Relaxed structures from a DFT study of one H2O molecule in amorphous SiBCN with 8% H (modelled as Si28B24N54C8H10)

They can include metastable forms, forms that only their symmetry keeps from distorting, and reference structures, such as a clean host or a free molecule. Many lattices were held, and may come from another functional. Learned potentials proposed many of the starting structures, and made any amorphous part.

A cell of the film with one added H2O (24 B, 8 C, 12 H, 54 N, 1 O and 28 Si atoms), relaxed in r2SCAN+rVV10:
127
Lattice="10.8707 -0.2289 -0.0519 -0.2231 10.5665 0.1916 -0.0563 0.1841 11.2328" pbc="T T T"
H 7.125 0.144 0.104
H 8.88 4.27 0.111
N 10.796 0.007 0.31
Si 4.988 7.106 0.403
N 2.223 1.06 0.589
N 3.311 4.31 0.585
H 2.566 3.634 0.689
Si 8.462 2.13 0.78
B 0.836 1.215 0.936
N 9.186 3.672 0.881
N 6.681 7.359 0.947
N 8.7 8.894 1.039
B 9.346 10.224 1.156
Si 5.662 2.996 1.494
N 6.939 1.932 1.634
N 3.857 6.825 1.591
N 8.983 0.742 1.685
N 4.162 10.141 1.664
Si 3.259 0.836 1.933
N 0.549 2.106 2.007
Si 3.93 5.117 2.01
B 9.322 4.298 2.186
Si 7.085 5.957 2.183
Si 7.557 8.443 2.298
C 5.788 4.617 2.427
N 4.311 2.187 2.471
N 8.691 5.505 2.546
Si 7.607 0.823 2.733
N 6.738 9.797 2.864
B 0.508 3.136 3.005
H 0.908 7.661 3.029
B 0.621 1.079 3.094
Si 3.206 7.15 3.129
Si 5.034 9.666 3.091
N 10.117 3.615 3.21
N 2.836 5.4 3.307
C 2.043 0.468 3.371
N 1.758 7.994 3.485
C 7.321 7.198 3.587
N 4.509 8.184 3.761
N 10.458 0.877 4.04
N 7.911 1.803 4.15
B 8.46 6.131 4.103
N 5.22 0.236 4.156
Si 4.743 1.842 4.165
B 2.328 1.823 4.268
Si 9.519 2.366 4.265
C 1.498 3.084 4.253
Si 6.195 4.513 4.393
H 0.22 5.01 4.377
B 2.29 4.512 4.491
Si 1.572 9.399 4.452
Si 5.802 7.406 4.596
H 1.028 6.332 4.74
O 0.98 5.372 4.924
N 5.193 5.84 4.858
N 9.649 6.653 4.928
N 7.792 5.003 4.956
N -0.058 9.481 5.094
B 0.093 0.325 5.227
C 5.76 2.897 5.25
N 3.394 1.746 5.253
H 5.089 10.341 5.257
B 7.098 2.038 5.37
H 10.014 5.83 5.41
B 0.667 2.538 5.642
N 3.251 4.496 5.612
B 4.005 5.743 5.647
N 10.175 2.822 5.806
Si 10.125 7.969 5.934
N 2.523 9.375 5.891
N 6.066 8.078 6.213
Si 2.838 0.456 6.254
C 0.969 1.103 6.364
B 7.905 5.155 6.427
N 7.75 1.46 6.543
Si 4.287 3.472 6.458
B 7.462 7.727 6.577
C 3.669 6.776 6.732
N 8.614 8.611 6.706
B 5.01 7.519 7.036
N 0.639 7.611 6.958
Si 2.365 8.022 7.006
Si 9.092 2.547 7.076
N 7.628 6.404 7.18
N 8.118 3.972 7.281
N 5.218 4.69 7.415
H 0.466 6.725 7.442
N 3.934 0.222 7.574
B 7.203 1.159 7.843
N 3.544 2.781 7.909
B 4.271 5.738 8.046
Si 0.337 0.755 8.123
Si 6.602 3.986 8.13
Si 8.563 9.281 8.316
N 9.926 1.745 8.45
Si 4.555 1.53 8.516
N 5.174 7.16 8.509
N 7.99 0.179 8.593
C 6.273 2.171 8.605
N 2.922 8.61 8.609
N 10.177 9.62 8.697
B 2.738 10.071 8.666
Si 6.955 6.676 8.774
B 2.938 3.69 8.88
H -0.055 9.064 8.858
N 1.816 0.315 9.029
N 3.384 5.057 9.172
B 4.15 8.117 9.225
B 8.768 1.261 9.266
N 7.764 8.093 9.449
N 6.956 5.107 9.482
N 2.037 2.985 9.752
N 4.176 0.9 10.114
B 6.716 2.444 10.088
Si 2.496 1.372 10.186
N 8.081 2.006 10.352
H 1.514 3.534 10.425
B 5.994 4.784 10.505
B 3.734 5.102 10.584
N 4.451 8.548 10.573
N 5.024 5.78 10.907
N 5.915 3.407 10.962
Si 7.421 8.72 11.041
N 6.362 10.086 11.152
Si 4.662 10.17 11.227
H 0.078 10.296 11.177

A cell of the film with one added H2O (24 B, 8 C, 12 H, 54 N, 1 O and 28 Si atoms), relaxed in r2SCAN+rVV10:
127
Lattice="10.9012 0.1096 -0.1954 0.1128 10.5023 0.195 -0.1975 0.1943 11.1791" pbc="T T T"
N 1.085 0.603 0.008
B 2.455 1.269 0.056
Si 7.85 2.062 0.094
N 5.043 3.934 0.126
B 7.407 7.095 0.112
N 7.627 3.764 0.181
H 8.501 4.269 0.324
N 0.308 7.466 0.254
Si 3.37 3.829 0.487
N 10.819 3.084 0.7
B 9.89 7.269 0.667
B 1.666 7.638 0.812
Si 9.992 1.492 0.927
Si 3.55 9.687 0.891
N 2.789 2.318 1.027
Si 6.354 4.538 1.137
N 7.074 6.085 1.07
B 6.178 8.718 1.206
N 5.271 9.864 1.185
B 1.149 10.523 1.576
N 8.487 1.753 1.725
N 3.154 4.954 1.685
N 10.665 0.177 1.814
B 1.874 5.547 1.913
H 4.805 2.078 2.002
N 9.571 6.855 2.048
N 1.959 7.017 2.057
B 0.332 3.456 2.188
H 5.575 0.715 2.274
N 0.694 4.873 2.289
C 2.549 10.406 2.324
Si 7.869 6.805 2.406
N 6.945 8.303 2.376
O 5.551 1.695 2.512
Si 2.307 1.932 2.607
C 5.669 4.389 2.964
B 8.407 1.917 3.143
Si 3.857 4.542 3.158
Si 10.71 6.045 3.168
H 6.946 8.953 3.159
Si 10.671 0.8 3.424
C 0.567 2.364 3.366
N 3.334 2.87 3.564
Si 2.324 7.115 3.718
N 7.699 5.853 3.786
N 7.742 3.004 3.891
N 9.029 0.888 4.045
Si 6.014 2.644 4.046
B 6.32 5.357 4.008
Si 2.887 10.006 4.073
N 0.682 7.175 4.23
N 3.08 5.648 4.261
N 3.288 8.387 4.288
Si 8.484 4.434 4.437
C 10.268 4.709 4.519
N 1.227 10.41 4.652
N 6.487 0.893 4.803
N 3.898 0.386 4.911
B 7.959 0.458 5.019
B 3.382 3.013 5.013
H 3.995 8.139 4.976
Si 0.534 3.118 5.13
H 9.391 7.036 5.075
B 5.328 0.209 5.409
N 4.801 3.267 5.404
N 5.923 5.516 5.377
B 0.728 9.638 5.609
N 2.162 3.536 5.702
B 0.525 7.27 5.708
H 3.333 0.365 5.776
Si 2.586 5.229 5.913
N 9.986 6.858 5.899
B 4.959 4.61 5.965
B 9.877 5.329 5.994
N 8.265 4.871 6.215
N 1.629 6.571 6.4
N 7.651 7.771 6.493
N 0.015 2.021 6.554
Si 7.048 6.158 6.553
C 0.263 8.802 6.59
C 8.57 10.212 6.552
Si 9.394 8.309 6.846
N 5.547 9.881 6.82
N 4.007 5.218 6.896
Si 9.6 1.065 7.025
B 8.862 3.836 7.157
H 7.493 2.212 7.294
C 10.286 4.438 7.265
Si 7.135 9.27 7.253
N 8.481 2.456 7.369
H 2.51 0.75 7.81
B 0.055 2.945 7.756
B 1.579 6.614 7.801
N 2.719 10.235 7.93
N 6.235 5.905 8.08
Si 1.103 9.452 8.124
Si 4.363 9.612 8.093
Si 4.544 6.257 8.175
N 1.571 5.274 8.356
N 4.168 7.957 8.408
B 0.132 5.013 8.543
N 10.758 10.723 8.494
N 9.56 7.875 8.586
H 6.801 6.244 8.857
C 1.402 7.749 8.87
N 7.304 8.817 8.955
N 0.163 2.663 9.225
B 2.412 5.111 9.477
B 8.485 8.149 9.467
N 5.256 10.061 9.506
N 3.593 5.958 9.612
Si 10.613 1.226 9.68
N 10.542 5.47 9.692
Si 3.027 7.636 9.734
Si -0.07 7.126 9.79
B 6.235 9.047 9.847
H 5.042 4.363 10.333
Si 0.283 3.88 10.547
N 1.997 4.241 10.498
N 9.093 1.448 10.559
Si 4.987 0.537 10.658
N 3.301 0.734 10.673
N 6.121 1.761 10.774
H 5.564 2.643 10.913
N 8.559 7.615 10.871
N 6.191 8.291 11.078
N 2.676 8.464 11.277

A cell of the film with one added H2O (24 B, 8 C, 12 H, 54 N, 1 O and 28 Si atoms), relaxed in r2SCAN+rVV10:
127
Lattice="10.9703 0.2068 0.0665 0.2069 11.0566 -0.1775 0.0675 -0.1808 11.4606" pbc="T T T"
Si 3.769 2.143 0.04
B 10.004 6.783 -0.019
H 2.054 0.574 0.063
B 4.811 7.319 0.129
Si 7.478 7.03 0.252
H 7.695 10.563 0.504
N 8.964 4.274 0.589
N 1.972 6.009 0.63
N 6.875 2.061 0.84
Si 3.382 5.005 0.865
N 4.842 5.992 0.912
B 10.212 4.804 1.171
N 10.473 6.239 1.274
Si 7.92 3.248 1.39
N 0.107 3.51 1.554
B 0.891 6.043 1.634
N 4.137 2.074 1.716
B 6.088 5.573 1.657
C 7.262 6.518 1.978
Si 5.747 2.314 2.099
B 1.416 3.316 2.058
N 6.362 4.062 2.174
N 2.779 4.195 2.29
N 8.902 2.519 2.625
N 1.867 2.173 2.671
B 10.098 3.368 2.714
H 1.502 1.239 2.772
B 3.263 2.708 2.835
H 4.341 9.817 2.805
N 1.198 5.812 3.066
H 6.662 4.314 3.161
B 2.593 5.38 3.246
N 4.506 10.658 3.36
C 6.226 1.424 3.645
B 5.953 10.987 3.584
N 10.201 4.317 3.742
Si 7.248 6.712 3.829
Si 8.073 1.717 3.95
B 0.511 4.866 3.959
N 5.548 7.357 4.039
N 3.747 2.962 4.249
N 3.54 5.641 4.321
N 6.656 10.013 4.394
N 8.647 0.182 4.498
N 7.327 5.074 4.499
B 4.724 6.355 4.737
B 3.994 10.571 4.73
Si 8.895 4.399 4.83
Si 4.95 2.02 4.949
H 9.532 0.301 4.993
Si 5.536 8.777 4.987
B 7.933 10.38 5.041
N 1.295 4.307 5.077
N 8.295 2.818 5.257
Si 3.005 4.18 5.276
N 8.181 7.321 5.295
N 3.801 9.262 5.311
H 8.45 8.295 5.391
N 4.039 0.699 5.738
N 9.852 5.374 5.92
Si 6.46 4.747 6.001
N 5.304 6.019 6.071
C 5.835 2.993 6.204
B 7.302 2.448 6.303
Si 0.21 4.253 6.42
N 8.265 9.939 6.386
H 9.117 10.365 6.746
Si 8.802 6.402 6.761
C 5.762 8.575 6.798
N 3.32 4.085 7.001
B 3.678 0.69 7.116
N 10.453 3.014 7.052
B 5.649 7.044 7.072
Si 3.947 9.057 7.053
C 7.688 4.939 7.421
N 7.875 1.935 7.495
H 0.546 0.88 7.646
Si 4.678 3.156 7.641
Si 7.048 9.602 7.594
Si 8.875 3.344 7.73
N 3.328 10.61 7.696
C 0.961 4.79 7.982
B 2.496 4.782 8.046
N 4.05 1.627 8.137
N 9.639 7.136 8.15
N 3.44 7.903 8.233
N 6.33 0.117 8.305
N 5.548 6.528 8.446
N 0.851 1.219 8.559
B 7.239 1.244 8.559
B 4.131 6.626 8.639
Si 0.192 2.895 8.652
Si 6.583 5.232 8.932
Si 10.999 6.313 8.942
N 7.558 8.87 9.087
Si 4.852 0.36 9.158
C 5.437 3.776 9.221
Si 2.013 0.181 9.26
N 9.51 3.43 9.298
C 3.266 5.458 9.316
Si 9.098 8.256 9.448
N 10.408 9.419 9.467
H 10.195 10.411 9.528
B 0.788 8.779 9.624
N 1.01 7.327 9.73
Si 3.491 8.831 9.742
N 1.94 9.671 9.764
N 4.864 9.864 9.797
N 7.298 1.783 9.902
B 6.048 2.51 9.896
B 4.117 4.282 9.913
O 0.992 3.073 10.212
Si 8.992 4.585 10.418
N 7.517 5.501 10.356
N 10.37 5.626 10.386
Si 6.404 9.265 10.4
Si 2.323 6.539 10.539
N 5.187 1.439 10.555
H 1.518 2.289 10.644
H 0.811 3.893 10.716
N 2.48 1.043 10.816
N 3.626 7.647 10.974
B 6.733 0.984 11.135
N 3.631 3.625 11.127
N 9.055 7.613 11.14
N 6.134 7.806 11.291
N 7.055 10.587 11.263

A cell of the film with one added H2O (24 B, 8 C, 12 H, 54 N, 1 O and 28 Si atoms), relaxed in r2SCAN+rVV10:
127
Lattice="10.9703 0.2068 0.0665 0.2069 11.0566 -0.1775 0.0675 -0.1808 11.4606" pbc="T T T"
Si 3.738 2.145 0.028
B 9.989 6.785 -0.017
H 2.25 0.402 0.108
B 4.807 7.312 0.116
Si 7.474 7.033 0.255
H 7.719 10.582 0.467
N 8.968 4.257 0.577
N 1.974 6.042 0.644
N 6.866 2.065 0.833
Si 3.359 5.003 0.847
N 4.836 5.976 0.891
B 10.236 4.782 1.125
N 10.469 6.227 1.263
Si 7.919 3.242 1.384
N 0.11 3.495 1.54
B 6.081 5.567 1.649
B 0.882 6.046 1.628
N 4.129 2.099 1.707
B 1.416 3.308 2.039
C 7.25 6.52 1.977
Si 5.739 2.321 2.091
N 6.362 4.065 2.171
N 2.769 4.201 2.283
H 1.551 1.214 2.617
N 8.901 2.52 2.619
N 1.859 2.172 2.691
B 10.102 3.359 2.703
B 3.258 2.719 2.827
H 4.305 9.842 2.812
N 1.188 5.81 3.064
H 6.662 4.315 3.155
B 2.588 5.39 3.235
N 4.477 10.682 3.366
C 6.213 1.433 3.641
B 5.93 11 3.583
N 10.209 4.303 3.742
Si 7.24 6.722 3.828
Si 8.073 1.701 3.936
B 0.506 4.867 3.95
N 5.54 7.37 4.04
N 3.741 2.98 4.247
N 3.532 5.655 4.315
N 6.631 10.026 4.393
N 8.634 0.162 4.451
N 7.331 5.083 4.5
B 4.72 6.366 4.734
B 3.975 10.592 4.742
Si 8.892 4.395 4.816
H 9.578 0.227 4.851
Si 4.941 2.032 4.945
H 1.086 1.123 4.952
Si 5.52 8.792 4.99
B 7.924 10.385 5.019
N 1.295 4.325 5.089
N 8.293 2.814 5.246
Si 3.012 4.199 5.271
N 8.172 7.33 5.3
N 3.792 9.285 5.328
H 8.414 8.311 5.41
O 0.397 0.74 5.517
N 4.02 0.724 5.744
N 9.846 5.39 5.914
H 10.898 1.734 5.98
Si 6.462 4.755 5.997
N 5.305 6.024 6.068
C 5.835 3.008 6.197
B 7.297 2.449 6.288
Si 0.203 4.291 6.404
N 8.256 9.953 6.37
H 9.135 10.346 6.704
Si 8.795 6.418 6.759
C 5.761 8.583 6.797
N 10.414 3.032 7
N 3.321 4.115 6.999
B 3.678 0.727 7.127
B 5.648 7.054 7.069
Si 3.953 9.082 7.067
C 7.688 4.943 7.429
N 7.865 1.938 7.489
Si 4.687 3.181 7.64
Si 7.045 9.618 7.586
H 0.727 0.991 7.679
Si 8.834 3.351 7.741
N 3.381 10.648 7.75
C 0.95 4.713 8.042
N 4.048 1.673 8.133
B 2.512 4.774 8.063
N 9.646 7.134 8.145
N 3.436 7.914 8.228
N 6.303 0.126 8.296
N 5.548 6.537 8.443
Si 0.163 2.928 8.53
B 7.215 1.246 8.552
N 0.927 1.34 8.63
B 4.131 6.642 8.636
Si 6.574 5.242 8.941
Si 10.986 6.307 8.968
Si 4.806 0.354 9.148
N 7.557 8.877 9.077
C 5.428 3.793 9.228
N 9.553 3.418 9.299
C 3.26 5.474 9.308
Si 2.019 0.232 9.361
Si 9.092 8.261 9.447
N 10.4 9.42 9.461
H 10.184 10.41 9.534
B 0.782 8.782 9.607
N 1.008 7.325 9.713
Si 3.487 8.838 9.739
N 1.925 9.674 9.746
N 4.868 9.855 9.805
N 7.29 1.797 9.889
B 6.032 2.515 9.89
B 4.098 4.286 9.906
Si 8.997 4.58 10.421
N 7.519 5.493 10.355
N 10.343 5.634 10.385
Si 6.402 9.267 10.397
N 5.18 1.453 10.55
Si 2.313 6.542 10.541
N 2.555 0.933 10.874
N 3.623 7.646 10.963
B 6.71 0.993 11.123
N 3.561 3.623 11.092
N 9.046 7.622 11.143
N 6.132 7.799 11.282
N 7.051 10.594 11.251

A cell of the film with one added H2O (24 B, 8 C, 12 H, 54 N, 1 O and 28 Si atoms), relaxed in r2SCAN+rVV10:
127
Lattice="10.9703 0.2068 0.0665 0.2069 11.0566 -0.1775 0.0675 -0.1808 11.4606" pbc="T T T"
Si 3.733 2.138 0.013
B 9.97 6.754 -0.017
H 2.211 0.418 0.08
B 4.799 7.327 0.103
Si 7.444 7.018 0.256
N 8.96 4.239 0.561
N 1.975 6.044 0.622
H 7.398 10.545 0.673
Si 3.354 4.998 0.831
N 6.905 2.003 0.904
N 4.827 5.983 0.874
B 10.228 4.764 1.117
N 10.47 6.205 1.25
Si 7.92 3.238 1.401
N 0.096 3.485 1.544
B 6.065 5.566 1.64
B 0.886 6.04 1.609
N 4.13 2.093 1.694
B 1.408 3.3 2.03
C 7.232 6.514 1.972
Si 5.734 2.31 2.101
N 6.351 4.06 2.156
N 2.77 4.196 2.268
H 1.513 1.228 2.733
N 1.862 2.17 2.663
N 8.895 2.547 2.655
B 10.097 3.381 2.722
B 3.254 2.709 2.816
H 4.324 9.84 2.786
N 1.2 5.819 3.042
H 6.648 4.32 3.141
B 2.594 5.38 3.223
N 4.486 10.684 3.337
B 5.933 11.005 3.577
C 6.205 1.441 3.658
N 10.204 4.339 3.745
Si 7.222 6.729 3.818
B 0.513 4.889 3.939
Si 8.052 1.746 3.973
N 5.53 7.371 4.027
N 3.726 2.959 4.237
N 3.539 5.636 4.306
N 6.635 10.017 4.366
N 8.621 0.206 4.497
N 7.311 5.099 4.493
B 4.711 6.367 4.726
B 3.967 10.585 4.706
Si 8.881 4.424 4.818
Si 4.925 2.021 4.95
H 9.509 0.305 4.99
Si 5.508 8.794 4.973
B 7.904 10.39 5.024
N 1.302 4.35 5.072
N 8.261 2.86 5.272
Si 3.01 4.178 5.267
N 8.166 7.349 5.279
N 3.77 9.268 5.27
H 8.441 8.323 5.365
N 4.019 0.695 5.736
N 9.848 5.413 5.914
Si 6.441 4.766 5.995
N 5.286 6.041 6.066
C 5.796 3.016 6.192
B 7.253 2.481 6.333
Si 0.204 4.288 6.377
N 8.24 9.95 6.365
Si 8.79 6.443 6.744
H 9.041 10.462 6.732
C 5.719 8.614 6.786
N 10.441 3.033 6.974
N 3.304 4.051 7.007
Si 3.877 9.092 7.02
B 3.64 0.651 7.115
B 5.622 7.078 7.061
C 7.688 4.981 7.414
N 7.83 2.028 7.516
Si 7.037 9.602 7.589
N 3.153 10.608 7.621
H 0.64 1.032 7.716
Si 4.678 3.117 7.65
Si 8.855 3.377 7.683
C 0.955 4.736 8.017
N 4.087 1.558 8.143
B 2.513 4.76 8.054
N 9.67 7.172 8.131
N 3.41 7.911 8.201
N 6.449 0.101 8.408
N 5.537 6.553 8.434
Si 0.179 2.971 8.496
N 0.923 1.376 8.642
B 4.121 6.644 8.615
B 7.533 1.144 8.659
O 9.04 0.443 8.837
Si 6.561 5.245 8.918
Si 10.991 6.305 8.957
H 9.665 10.599 8.995
N 7.539 8.79 9.055
Si 4.974 0.41 9.2
C 5.43 3.78 9.213
Si 2.03 0.224 9.304
H 9.544 1.158 9.271
N 9.561 3.415 9.271
C 3.268 5.466 9.292
Si 9.054 8.179 9.472
B 0.788 8.754 9.643
N 1.023 7.313 9.697
Si 3.482 8.85 9.698
N 10.333 9.408 9.653
N 1.897 9.666 9.739
N 4.866 9.878 9.729
B 6.069 2.532 9.912
B 4.104 4.278 9.894
N 7.328 1.855 9.959
N 7.501 5.488 10.344
Si 8.978 4.561 10.402
N 10.321 5.631 10.362
Si 6.41 9.265 10.353
Si 2.333 6.537 10.521
H 10.151 9.887 10.545
N 5.204 1.491 10.572
N 2.573 0.914 10.835
N 3.624 7.664 10.935
N 3.554 3.62 11.079
B 6.817 1.001 11.152
N 9.02 7.587 11.168
N 7.138 10.578 11.194
N 6.121 7.824 11.284

A cell of the film with one added H2O (24 B, 8 C, 12 H, 54 N, 1 O and 28 Si atoms), relaxed in r2SCAN+rVV10:
127
Lattice="10.9703 0.2068 0.0665 0.2069 11.0566 -0.1775 0.0675 -0.1808 11.4606" pbc="T T T"
Si 3.706 2.143 0.036
H 2.182 0.422 0.097
B 4.839 7.326 0.103
Si 7.498 7.026 0.24
H 7.594 10.647 0.511
N 8.966 4.222 0.561
N 2.003 6.052 0.653
N 6.871 2.029 0.89
Si 3.379 5.006 0.854
N 4.861 5.985 0.877
B 10.242 4.753 1.1
N 10.488 6.196 1.232
Si 7.912 3.241 1.401
N 0.108 3.474 1.531
B 6.096 5.574 1.641
B 0.894 6.038 1.617
N 4.123 2.097 1.71
B 1.416 3.302 2.037
C 7.271 6.518 1.967
Si 5.726 2.326 2.113
N 6.359 4.07 2.172
N 2.781 4.201 2.285
N 8.894 2.53 2.639
N 1.865 2.18 2.691
B 10.103 3.364 2.702
H 1.519 1.236 2.754
B 3.258 2.72 2.836
H 4.323 9.829 2.802
N 1.195 5.812 3.054
H 6.66 4.327 3.158
B 2.593 5.388 3.235
N 4.488 10.676 3.348
B 5.936 10.999 3.579
C 6.21 1.435 3.655
N 10.211 4.314 3.733
Si 7.252 6.718 3.824
B 0.513 4.87 3.94
Si 8.061 1.726 3.958
N 5.552 7.362 4.033
N 3.75 2.971 4.25
N 3.542 5.65 4.315
N 6.643 10.015 4.371
N 8.634 0.183 4.471
N 7.328 5.081 4.495
B 4.73 6.36 4.732
B 3.979 10.581 4.721
Si 8.893 4.391 4.811
H 9.528 0.282 4.953
Si 4.94 2.019 4.958
Si 5.525 8.785 4.978
B 7.918 10.385 5.018
N 1.307 4.331 5.071
N 8.277 2.828 5.265
Si 3.017 4.19 5.267
N 8.187 7.321 5.298
N 3.789 9.265 5.29
H 8.45 8.297 5.403
N 4.027 0.699 5.742
N 9.853 5.361 5.912
Si 6.461 4.745 5.999
N 5.311 6.027 6.069
C 5.824 2.994 6.21
B 7.284 2.445 6.333
Si 0.216 4.249 6.381
N 8.249 9.962 6.365
H 9.072 10.441 6.728
Si 8.805 6.389 6.753
C 5.749 8.602 6.789
N 10.455 2.992 6.978
N 3.316 4.078 6.996
Si 3.918 9.079 7.037
B 3.661 0.672 7.123
B 5.649 7.066 7.066
C 7.693 4.932 7.425
N 7.893 1.938 7.49
Si 4.672 3.143 7.641
Si 7.05 9.62 7.586
H 0.647 0.969 7.709
Si 8.873 3.328 7.689
N 3.252 10.61 7.671
C 0.963 4.686 8.024
N 4.065 1.603 8.143
B 2.516 4.757 8.056
N 9.671 7.076 8.129
N 3.437 7.907 8.213
N 6.393 0.119 8.395
N 5.555 6.548 8.44
Si 0.19 2.914 8.503
N 0.914 1.309 8.641
B 4.135 6.639 8.624
B 7.433 1.198 8.664
Si 6.568 5.235 8.927
Si 11.007 6.26 8.962
N 7.591 8.815 9.036
Si 4.904 0.391 9.183
C 5.375 3.816 9.206
H 10.283 10.278 9.163
Si 2.034 0.189 9.333
O 8.809 0.426 9.254
N 9.569 3.342 9.288
C 3.255 5.475 9.296
Si 9.128 8.199 9.414
N 10.459 9.319 9.42
H 9.271 1.236 9.58
B 0.821 8.715 9.608
N 1.024 7.267 9.736
Si 3.509 8.836 9.722
N 1.944 9.64 9.757
N 4.891 9.868 9.777
N 7.231 1.981 9.928
B 5.963 2.581 9.896
B 4.066 4.293 9.898
H 8.595 11.042 9.897
N 7.515 5.469 10.346
Si 6.453 9.269 10.333
Si 8.984 4.527 10.398
N 10.337 5.574 10.359
Si 2.343 6.529 10.545
N 5.17 1.479 10.579
N 2.551 0.918 10.854
N 3.66 7.641 10.942
B 6.713 1.089 11.112
N 3.546 3.627 11.096
N 9.073 7.588 11.115
N 7.25 10.652 11.058
N 6.169 7.836 11.282
B 10.074 6.561 11.412
